Relaxed structures from a DFT study of an O vacancy near the interface of amorphous ZrO2 on amorphous Al2O3

They can include metastable forms and reference structures, such as a clean host or a free molecule. Learned potentials proposed many of the starting structures, and made any amorphous part.

A reaction's end (Al52H2O157Zr40), relaxed in HSE06:
251
Lattice="11 0 0 0 11 0 0 0 23.5601" pbc="T T T"
Al 3.263 7.147 0.085
O 0.678 4.522 0.163
Zr 10.992 6.563 0.185
Zr 4.599 2.282 0.441
Zr 1.059 9.479 0.392
O 9.576 3.095 0.543
O 7.06 7.237 0.541
O 2.26 0.161 0.576
O 3.716 5.426 0.552
Zr 8.084 1.807 0.806
Zr 7.999 8.902 1.041
Zr 4.437 10.005 1.035
O 10.04 8.278 1.064
O 1.599 7.571 1.294
O 4.337 7.778 1.43
O 8.524 10.945 1.397
O 7.4 4.985 1.615
O 0.834 1.961 1.684
O 6.265 9.803 1.735
Zr 5.332 5.801 1.899
O 4.305 1.086 1.992
O 4.973 3.679 2.019
O 10.202 5.854 2.118
Zr 10.976 3.818 2.178
O 0.712 9.831 2.379
O 6.927 1.629 2.579
O 3.283 9.868 2.684
Zr 2.056 0.598 2.764
O 1.582 4.325 3.098
Zr 10.634 8.059 3.057
O 8.46 8.951 3.102
Zr 2.963 7.931 3.254
Zr 8.265 5.348 3.418
O 3.915 6.143 3.376
O 6.631 6.702 3.39
Zr 7.392 10.784 3.38
Zr 5.164 2.39 3.605
O 9.465 3.601 3.578
O 1.247 7.08 3.928
O 3.302 1.558 4.135
O 9.008 0.693 4.215
O 6.938 3.931 4.223
O 0.959 0.745 4.447
O 9.395 6.97 4.381
O 6.09 9.622 4.481
Zr 2.667 4.978 4.602
O 4.406 3.914 4.709
Zr 7.475 7.968 4.875
O 10.922 8.96 4.947
Zr 8.337 2.486 5.014
O 3.484 8.441 5.121
O 6.443 1.496 5.165
Zr 10.395 10.819 5.518
O 1.823 3.394 5.652
O 7.559 5.985 5.679
O 8.534 9.589 5.694
Zr 2.318 1.399 5.963
Zr 5.852 4.773 5.979
Zr 10.959 7.154 6.051
O 1.653 5.925 6.161
Zr 4.794 9.482 6.159
O 10.02 1.916 6.252
O 10.264 5.18 6.291
O 4.122 0.442 6.395
O 4.203 5.939 6.442
O 7.768 3.481 6.69
O 6.51 8.342 6.65
O 1.258 10.861 6.735
O 4.94 3.317 7.21
Zr 0.795 4.136 7.228
O 1.146 8.098 7.439
Zr 5.788 1.47 7.464
Zr 8.552 5.239 7.504
O 7.801 0.817 7.632
Zr 7.832 9.715 7.583
O 9.934 10.464 7.588
Zr 2.934 6.906 7.668
O 9.45 7.278 7.658
O 1.65 2.31 7.91
O 6.488 5.354 7.937
O 5.853 10.382 7.938
O 3.816 8.739 7.966
Zr 9.589 1.599 8.236
O 10.089 3.701 8.4
Zr 0.776 9.891 8.439
O 1.573 5.479 8.543
O 4.214 1.111 9.047
Zr 5.184 4.316 9.034
O 6.297 2.516 9.199
O 4.084 6.086 9.418
O 0.02 0.72 9.512
O 8.667 5.53 9.532
O 8.392 9.219 9.476
Zr 4.371 10.095 9.518
O 2.284 10.564 9.616
O 3.315 3.652 9.731
Zr 2.295 1.803 9.802
Zr 9.533 7.399 9.861
O 8.995 2.163 10.098
O 0.093 8.734 10.051
O 5.769 8.486 10.259
O 2.295 7.416 10.38
Zr 2.212 5.297 10.461
O 0.948 3.645 10.626
Zr 9.677 4.017 10.592
O 5.887 10.933 10.756
Zr 5.582 1.886 10.983
O 10.713 6 11.045
O 5.652 4.101 11.06
Zr 4.327 7.421 11.135
Zr 7.338 9.557 11.2
Zr 10.222 0.827 11.445
O 3.571 9.277 11.405
O 3.695 1.671 11.484
O 8.447 7.698 11.5
Zr 1.506 8.928 11.645
O 1.325 1.369 11.74
O 8.275 0.321 11.899
O 8.375 4.369 12.147
O 10.245 2.694 12.225
O 3.256 5.89 12.186
H 6.606 6.307 12.213
Al 6.673 4.635 12.313
O 10.938 10.083 12.328
Al 0.943 3.118 12.361
O 6.472 2.136 12.844
Al 10.832 6.195 12.819
Al 2.755 1.172 12.925
H 5.188 7.658 12.857
O 1.106 7.427 12.991
Al 7.742 7.27 13.14
O 0.753 4.731 13.192
O 7.361 9.056 13.172
Al 8.138 1.338 13.46
O 2.095 10.47 13.473
O 2.206 2.813 13.59
O 9.222 6.237 13.68
O 4.254 0.617 13.806
O 9.849 0.752 13.849
Al 2.753 6.539 13.81
O 6.692 4.572 14.069
Al 0.314 10.668 14.098
Al 8.49 4.529 14.2
Al 5.634 1.532 14.318
O 3.313 8.165 14.287
O 8.668 2.791 14.441
Al 3.601 9.972 14.458
O 7.034 0.465 14.636
O 4.42 5.81 14.57
O 6.886 7.23 14.836
Al 6.931 9.687 14.753
Al 1.528 4.041 14.85
Al 4.926 7.53 14.983
Al 10.225 2.094 15.106
O 5.253 9.38 15.123
O 0.841 1.156 15.165
O 1.973 5.769 15.244
Al 5.425 4.592 15.291
O 10.776 9.631 15.42
O 10.823 3.823 15.486
O 5.249 2.762 15.565
O 8.19 9.19 15.887
O 8.464 5.166 15.992
O 3.173 10.834 15.994
Al 8.192 7.338 16.101
Al 2.196 1.335 16.25
O 2.394 3.166 16.188
O 9.956 7.088 16.406
O 9.615 1.217 16.515
Al 10.255 5.196 16.624
Al 9.297 10.42 16.579
O 4.322 7.283 16.709
Al 0.039 8.457 16.706
Al 2.32 6.279 16.954
O 5.834 4.847 17.052
Al 5.517 2.423 17.36
O 1.615 7.929 17.359
Al 4.21 10.443 17.384
O 7.257 2.865 17.547
Al 7.619 4.681 17.509
O 0.74 5.524 17.52
O 7.301 7.137 17.64
O 5.346 0.74 17.69
O 7.997 0.003 17.826
Al 8.507 1.669 17.768
O 10.34 9.707 17.839
Al 5.548 7.612 17.9
O 2.504 1.53 17.964
Al 2.54 3.39 17.97
O 3.18 5.18 18.071
O 5.426 9.338 18.096
O 9.612 4.413 18.157
O 2.838 10.101 18.474
O 4.385 3.173 18.598
Al 4.881 4.989 18.633
Al 6.731 10.333 18.815
Al 2.039 8.648 18.923
O 1.16 3.547 19.123
Al 0.159 5.037 19.186
O 7.582 5.129 19.244
O 9.103 2.075 19.343
O 5.274 6.611 19.311
Al 7.907 7.006 19.436
Al 10.629 10.398 19.447
Al 2.574 0.541 19.527
O 7.491 8.902 19.625
O 9.624 6.948 19.697
O 0.763 0.687 19.767
Al 8.791 3.863 19.786
O 0.612 9.009 19.896
O 1.05 6.264 20.174
O 2.988 7.934 20.19
O 6.622 0.444 20.291
Al 0.901 2.368 20.421
O 2.662 2.037 20.519
O 5.271 4.473 20.456
Al 3.905 3.245 20.601
Al 10.918 7.565 20.631
O 9.371 10.788 20.585
Al 8.193 1.29 20.711
O 10.259 4.202 20.751
O 3.676 10.663 20.785
O 7.775 3.062 21.04
Al 2.624 6.33 21.024
Al 5.662 6.118 21.171
O 7.182 7.022 21.152
Al 7.163 8.765 21.347
O 2.909 4.553 21.36
Al 3.896 8.899 21.405
Al 5.205 0.315 21.463
O 4.999 2.263 21.613
O 5.582 9.402 21.725
Al 6.325 3.491 21.84
O 4.266 6.974 21.941
O 0.392 2.414 22.143
O 0.007 8.057 22.337
Al 9.446 10.642 22.336
O 8.4 1.04 22.488
Al 10.298 3.857 22.582
O 6.351 5.101 22.577
O 8.311 9.309 22.584
O 1.901 6.368 22.686
O 9.366 5.496 22.956
Al 2.444 4.567 23.136
O 3.057 8.94 23.066
O 10.984 10.943 23.089
O 5.039 0.39 23.239
Al 1.232 1.557 23.517
O 6.536 2.731 23.504
O 2.724 2.8 23.46
Al 7.702 5.697 23.543

A reaction's end (Al52H2O157Zr40), relaxed in HSE06 under constraints:
251
Lattice="11 0 0 0 11 0 0 0 23.5601" pbc="T T T"
Al 3.271 7.133 0.092
O 0.695 4.508 0.156
Zr 0.01 6.552 0.172
Zr 4.617 2.23 0.424
Zr 1.094 9.464 0.393
O 9.597 3.079 0.527
O 7.104 7.263 0.486
O 2.283 0.148 0.584
O 3.721 5.409 0.561
Zr 8.115 1.781 0.811
O 10.081 8.276 1.059
Zr 8.031 8.911 1.061
Zr 4.469 9.974 1.056
O 1.643 7.556 1.273
O 4.361 7.756 1.436
O 8.566 10.934 1.415
O 7.405 4.997 1.598
O 0.851 1.951 1.679
O 6.298 9.801 1.755
Zr 5.323 5.763 1.899
O 4.333 1.051 1.99
O 4.983 3.647 2.005
O 10.213 5.851 2.111
Zr 10.996 3.815 2.171
O 0.734 9.816 2.382
O 6.947 1.606 2.576
O 3.299 9.848 2.698
Zr 2.068 0.584 2.761
O 1.583 4.323 3.117
Zr 10.632 8.06 3.062
O 8.483 8.94 3.112
Zr 2.97 7.912 3.257
Zr 8.272 5.342 3.395
O 3.918 6.117 3.377
O 6.641 6.697 3.38
Zr 7.415 10.779 3.432
Zr 5.179 2.364 3.588
O 9.473 3.601 3.564
O 1.241 7.095 3.916
O 3.295 1.568 4.112
O 9.053 0.722 4.195
O 6.945 3.928 4.213
O 9.386 6.955 4.383
O 0.977 0.731 4.46
O 6.068 9.581 4.468
Zr 2.686 4.959 4.626
O 4.42 3.883 4.706
Zr 7.463 7.952 4.868
Zr 8.346 2.497 5.008
O 10.889 8.96 4.963
O 6.484 1.451 5.128
O 3.467 8.393 5.144
Zr 10.395 10.831 5.516
O 1.831 3.379 5.666
O 7.526 5.986 5.701
O 8.481 9.655 5.651
Zr 2.336 1.39 5.959
Zr 5.843 4.749 5.985
Zr 10.924 7.146 6.053
O 1.615 5.911 6.15
Zr 4.788 9.454 6.153
O 4.148 0.416 6.306
O 10.016 1.931 6.269
O 10.222 5.171 6.286
O 4.168 5.903 6.409
O 7.74 3.481 6.683
O 6.515 8.332 6.652
O 1.28 10.864 6.756
O 4.911 3.278 7.207
Zr 0.749 4.119 7.213
O 1.124 8.093 7.431
Zr 5.753 1.431 7.465
Zr 8.521 5.247 7.513
Zr 2.897 6.899 7.642
O 9.426 7.293 7.634
Zr 7.818 9.723 7.566
O 9.924 10.463 7.573
O 7.782 0.822 7.656
O 1.589 2.315 7.923
O 5.83 10.365 7.927
O 6.454 5.306 7.963
O 3.799 8.726 7.983
Zr 9.566 1.61 8.252
O 10.031 3.719 8.405
Zr 0.755 9.888 8.436
O 1.55 5.45 8.53
O 4.04 1.042 8.886
Zr 5.157 4.241 9.045
O 6.201 2.432 9.232
O 4.062 6.038 9.343
O 10.987 0.718 9.52
O 8.643 5.578 9.544
O 8.375 9.232 9.458
Zr 4.339 10.109 9.532
O 2.217 10.487 9.734
Zr 2.281 1.794 9.781
O 3.265 3.648 9.797
Zr 9.513 7.434 9.866
O 0.087 8.723 10.031
O 8.974 2.182 10.124
O 5.782 8.507 10.246
O 2.306 7.41 10.274
Zr 2.136 5.307 10.455
O 0.87 3.685 10.617
Zr 9.637 4.054 10.613
O 5.879 10.979 10.682
Zr 4.338 7.331 10.962
Zr 5.658 1.929 11.134
O 5.696 4.097 11.067
O 10.712 6.044 11.052
Zr 7.32 9.604 11.184
O 3.604 9.201 11.405
Zr 10.206 0.871 11.465
O 3.747 1.6 11.46
O 8.523 7.83 11.549
Zr 1.536 8.973 11.574
O 1.331 1.429 11.73
O 8.26 0.326 11.917
O 8.318 4.455 12.125
Al 6.62 5.048 12.208
O 3.294 5.963 12.172
O 10.229 2.742 12.259
O 10.96 10.121 12.294
Al 0.934 3.159 12.356
H 5.49 7.32 12.722
Al 10.84 6.256 12.83
H 4.976 7.929 12.836
Al 2.768 1.206 12.912
O 6.485 2.047 12.951
O 1.159 7.466 12.978
Al 7.71 7.305 13.1
O 0.783 4.786 13.171
O 7.13 9.065 13.158
O 2.103 10.486 13.42
Al 8.115 1.303 13.521
O 2.232 2.86 13.559
O 9.216 6.293 13.686
O 9.837 0.755 13.842
Al 2.767 6.593 13.807
O 4.244 0.627 13.854
O 6.649 4.657 13.98
Al 8.428 4.537 14.1
Al 0.323 10.685 14.075
O 3.435 8.207 14.278
Al 5.638 1.492 14.431
O 8.643 2.809 14.44
Al 3.549 10.019 14.472
O 4.422 5.911 14.637
O 7.045 0.409 14.713
Al 1.541 4.061 14.841
Al 6.885 9.623 14.833
O 6.793 7.365 14.923
O 0.837 1.192 15.116
Al 10.215 2.121 15.086
O 1.977 5.801 15.247
Al 4.888 7.57 15.226
Al 5.448 4.644 15.255
O 5.19 9.481 15.403
O 10.807 9.638 15.398
O 5.248 2.85 15.516
O 10.825 3.841 15.453
O 8.237 9.171 15.876
O 8.421 5.21 15.957
O 3.039 10.781 15.987
Al 8.197 7.314 16.118
Al 2.173 1.325 16.248
O 2.38 3.172 16.185
O 9.97 7.08 16.404
O 9.601 1.224 16.492
Al 10.225 5.182 16.597
Al 9.318 10.425 16.556
Al 0.047 8.459 16.69
O 4.333 7.367 16.887
O 5.841 4.876 17.043
Al 2.233 6.233 16.992
Al 4.338 10.33 17.195
O 5.262 0.784 17.349
Al 5.486 2.458 17.293
O 1.613 7.907 17.348
O 7.234 2.852 17.529
Al 7.633 4.654 17.497
O 0.695 5.485 17.534
O 7.348 7.149 17.697
Al 8.484 1.655 17.751
O 10.36 9.713 17.819
O 8.021 10.973 17.835
O 2.447 1.533 17.957
Al 2.514 3.376 17.977
Al 5.617 7.645 18.027
O 9.558 4.363 18.1
O 3.168 5.173 18.072
O 5.554 9.38 18.196
O 2.976 10.065 18.417
O 4.384 3.168 18.579
Al 4.881 4.987 18.619
Al 2.123 8.647 18.883
Al 6.92 10.21 18.929
O 1.138 3.542 19.146
Al 0.117 5.045 19.22
O 7.59 5.098 19.245
O 9.097 2.051 19.324
O 5.296 6.583 19.369
Al 10.677 10.373 19.433
Al 2.652 0.499 19.466
Al 7.996 6.923 19.469
O 9.728 6.814 19.671
O 7.657 8.81 19.72
O 0.832 0.628 19.773
Al 8.784 3.824 19.773
O 0.659 8.971 19.842
O 1.112 6.224 20.172
O 3.024 7.915 20.183
O 6.672 0.408 20.283
Al 0.969 2.311 20.404
O 2.722 2 20.477
O 5.313 4.429 20.451
Al 3.949 3.215 20.585
Al 10.995 7.533 20.607
O 9.421 10.78 20.573
Al 8.23 1.273 20.717
O 10.225 4.215 20.744
O 3.715 10.627 20.777
Al 2.672 6.304 21.021
O 7.797 3.031 21.052
Al 5.684 6.069 21.183
O 7.244 6.929 21.186
O 2.958 4.523 21.361
Al 7.22 8.665 21.426
Al 3.934 8.871 21.4
Al 5.244 0.27 21.451
O 5.031 2.218 21.606
O 5.637 9.35 21.694
Al 6.346 3.453 21.85
O 4.295 6.946 21.948
O 0.423 2.408 22.114
O 0.033 8.041 22.311
Al 9.492 10.623 22.324
O 8.435 1.01 22.49
Al 10.311 3.845 22.564
O 6.345 5.059 22.603
O 8.369 9.293 22.602
O 1.925 6.345 22.674
O 9.386 5.488 22.959
Al 2.464 4.544 23.127
O 3.093 8.924 23.064
O 0.026 10.937 23.081
O 5.061 0.335 23.229
Al 1.243 1.539 23.508
O 6.553 2.685 23.509
O 2.744 2.774 23.453
Al 7.713 5.704 23.52

A reaction's end (Al52H2O157Zr40), relaxed in HSE06:
251
Lattice="11 0 0 0 11 0 0 0 23.5601" pbc="T T T"
Al 3.271 7.132 0.08
O 0.693 4.508 0.157
Zr 0.007 6.548 0.178
Zr 4.604 2.245 0.438
Zr 1.081 9.461 0.395
O 9.589 3.083 0.529
O 3.72 5.406 0.543
O 7.109 7.248 0.505
O 2.27 0.147 0.585
Zr 8.1 1.797 0.819
Zr 4.451 9.984 1.042
O 10.074 8.268 1.061
Zr 8.031 8.899 1.053
O 1.646 7.548 1.259
O 4.356 7.754 1.423
O 8.548 10.941 1.408
O 7.398 4.976 1.612
O 0.835 1.946 1.682
O 6.287 9.794 1.723
Zr 5.311 5.765 1.908
O 4.336 1.054 1.994
O 4.967 3.651 2.015
O 10.213 5.847 2.109
Zr 10.978 3.813 2.179
O 0.727 9.791 2.384
O 6.939 1.621 2.588
O 3.287 9.849 2.676
Zr 2.038 0.574 2.77
O 1.566 4.309 3.121
Zr 10.61 8.032 3.074
O 8.469 8.933 3.109
Zr 2.939 7.902 3.217
Zr 8.241 5.32 3.428
O 3.89 6.109 3.361
O 6.617 6.674 3.389
Zr 7.381 10.768 3.386
Zr 5.146 2.369 3.604
O 9.455 3.578 3.571
O 1.222 7.06 3.908
O 3.247 1.585 4.101
O 8.998 0.662 4.229
O 6.924 3.909 4.235
O 9.367 6.933 4.385
O 0.944 0.693 4.469
O 6.078 9.58 4.453
Zr 2.657 4.964 4.628
O 4.395 3.894 4.709
Zr 7.453 7.942 4.882
Zr 8.326 2.462 5.014
O 10.887 8.932 4.965
O 6.433 1.459 5.15
O 3.448 8.392 5.076
Zr 10.355 10.789 5.551
O 1.815 3.377 5.676
O 7.526 5.956 5.704
O 8.491 9.558 5.72
Zr 2.286 1.369 5.962
Zr 5.818 4.75 6.003
Zr 10.92 7.138 6.074
Zr 4.756 9.433 6.108
O 4.105 0.392 6.25
O 1.621 5.917 6.171
O 9.989 1.878 6.271
O 10.232 5.172 6.309
O 4.167 5.909 6.435
O 6.466 8.294 6.637
O 7.77 3.436 6.701
O 1.224 10.846 6.783
O 4.906 3.259 7.201
Zr 0.765 4.119 7.246
Zr 5.724 1.388 7.4
Zr 8.519 5.21 7.518
O 1.091 8.067 7.462
O 7.749 0.766 7.638
Zr 7.771 9.657 7.619
O 9.87 10.421 7.606
Zr 2.895 6.877 7.687
O 9.39 7.279 7.69
O 1.571 2.293 7.92
O 3.73 8.731 7.89
O 5.789 10.341 7.874
O 6.454 5.261 7.968
Zr 9.508 1.594 8.253
O 10.052 3.699 8.406
Zr 0.687 9.853 8.458
O 1.566 5.448 8.555
O 3.98 0.972 8.816
Zr 5.159 4.186 9.057
O 6.169 2.328 9.202
O 4.109 6.008 9.427
O 10.904 0.684 9.53
O 8.632 5.521 9.542
Zr 4.282 10.031 9.458
O 8.308 9.204 9.553
O 2.162 10.43 9.746
Zr 2.321 1.77 9.756
O 3.269 3.619 9.754
Zr 9.443 7.398 9.89
O 5.705 8.423 9.964
O 8.92 2.222 10.106
O 0.038 8.678 10.064
O 2.357 7.414 10.286
Zr 2.244 5.316 10.47
O 0.885 3.746 10.628
Zr 9.679 4.051 10.599
O 5.808 10.835 10.68
O 5.713 3.939 11.041
Zr 5.779 1.784 11.108
O 10.645 6.076 11.085
Zr 4.462 7.386 11.09
Zr 7.163 9.449 11.265
O 3.825 1.587 11.407
O 3.627 9.218 11.389
Zr 10.143 0.832 11.458
O 8.244 7.599 11.524
Zr 1.562 8.968 11.545
O 1.365 1.43 11.68
O 8.145 0.422 11.879
H 6.15 6.3 11.988
O 10.238 2.711 12.218
O 8.35 4.49 12.167
O 3.325 5.918 12.191
Al 0.948 3.138 12.326
Al 6.615 4.74 12.251
H 5.783 8.317 12.344
O 10.97 10.121 12.299
Al 2.814 1.211 12.85
Al 10.905 6.245 12.832
O 6.502 2.189 12.968
O 1.207 7.456 12.978
O 0.778 4.752 13.183
Al 7.935 7.46 13.268
O 7.71 9.229 13.301
O 2.148 10.506 13.41
Al 8.134 1.373 13.502
O 2.252 2.845 13.533
O 9.307 6.33 13.719
O 4.299 0.671 13.807
O 9.845 0.77 13.831
Al 2.824 6.598 13.794
O 6.7 4.709 14.02
Al 8.488 4.582 14.127
O 3.541 8.212 14.134
Al 0.347 10.696 14.058
Al 5.654 1.574 14.413
O 8.698 2.853 14.437
Al 3.653 10.032 14.401
O 4.486 5.937 14.604
O 7.075 0.534 14.737
Al 1.567 4.058 14.814
O 6.932 7.33 14.83
Al 7.022 9.762 14.832
O 0.858 1.187 15.118
Al 10.246 2.13 15.086
Al 4.991 7.62 15.104
O 2.023 5.802 15.225
O 5.321 9.476 15.193
Al 5.476 4.682 15.283
O 10.817 9.661 15.399
O 5.262 2.888 15.541
O 10.863 3.847 15.472
O 8.464 5.223 15.971
O 8.237 9.208 15.986
O 3.143 10.79 15.952
Al 2.218 1.326 16.217
O 2.415 3.173 16.16
Al 8.237 7.355 16.151
O 10.001 7.107 16.415
O 9.634 1.255 16.505
Al 10.252 5.191 16.601
Al 9.358 10.46 16.595
Al 0.075 8.486 16.688
O 4.424 7.433 16.776
Al 2.24 6.244 16.964
O 5.871 4.907 17.056
Al 5.517 2.486 17.314
O 1.644 7.923 17.338
Al 4.307 10.402 17.277
O 5.298 0.81 17.43
O 7.263 2.887 17.538
Al 7.659 4.691 17.513
O 0.718 5.505 17.525
O 7.361 7.154 17.69
Al 8.523 1.701 17.764
O 10.408 9.738 17.833
O 8.06 0.023 17.865
O 2.483 1.534 17.934
Al 2.541 3.385 17.952
O 3.196 5.203 18.032
Al 5.632 7.675 17.986
O 9.587 4.394 18.118
O 5.55 9.412 18.168
O 2.939 10.088 18.426
O 4.391 3.198 18.575
Al 4.893 5.02 18.619
Al 2.111 8.654 18.894
Al 6.909 10.262 18.909
O 1.165 3.557 19.122
Al 0.145 5.053 19.208
O 9.121 2.087 19.344
O 7.609 5.125 19.259
O 5.301 6.623 19.34
Al 2.637 0.528 19.478
Al 7.991 6.957 19.474
Al 10.684 10.396 19.454
O 9.719 6.859 19.684
O 7.636 8.848 19.695
O 0.826 0.666 19.768
Al 8.803 3.857 19.793
O 0.665 8.993 19.867
O 1.117 6.252 20.153
O 3.031 7.931 20.178
O 6.673 0.436 20.286
Al 0.963 2.349 20.405
O 5.31 4.465 20.44
O 2.719 2.028 20.472
Al 3.952 3.239 20.576
Al 10.994 7.55 20.62
O 9.421 10.8 20.584
Al 8.235 1.297 20.722
O 10.264 4.227 20.745
O 3.712 10.65 20.767
Al 2.674 6.319 21.018
O 7.81 3.061 21.064
Al 5.69 6.095 21.18
O 7.234 6.971 21.175
O 2.952 4.535 21.349
Al 5.238 0.3 21.448
Al 7.212 8.706 21.404
Al 3.93 8.893 21.397
O 5.036 2.244 21.591
O 5.629 9.378 21.691
Al 6.348 3.471 21.854
O 4.294 6.959 21.941
O 0.417 2.41 22.117
O 0.035 8.048 22.323
Al 9.478 10.642 22.337
O 8.421 1.028 22.495
Al 10.313 3.849 22.572
O 6.357 5.078 22.593
O 8.361 9.303 22.596
O 1.919 6.347 22.663
O 9.381 5.484 22.957
Al 2.458 4.546 23.12
O 3.087 8.931 23.055
O 0.013 10.943 23.091
O 5.041 0.359 23.222
O 2.734 2.776 23.448
Al 1.234 1.539 23.513
O 6.541 2.7 23.512
Al 7.716 5.688 23.545
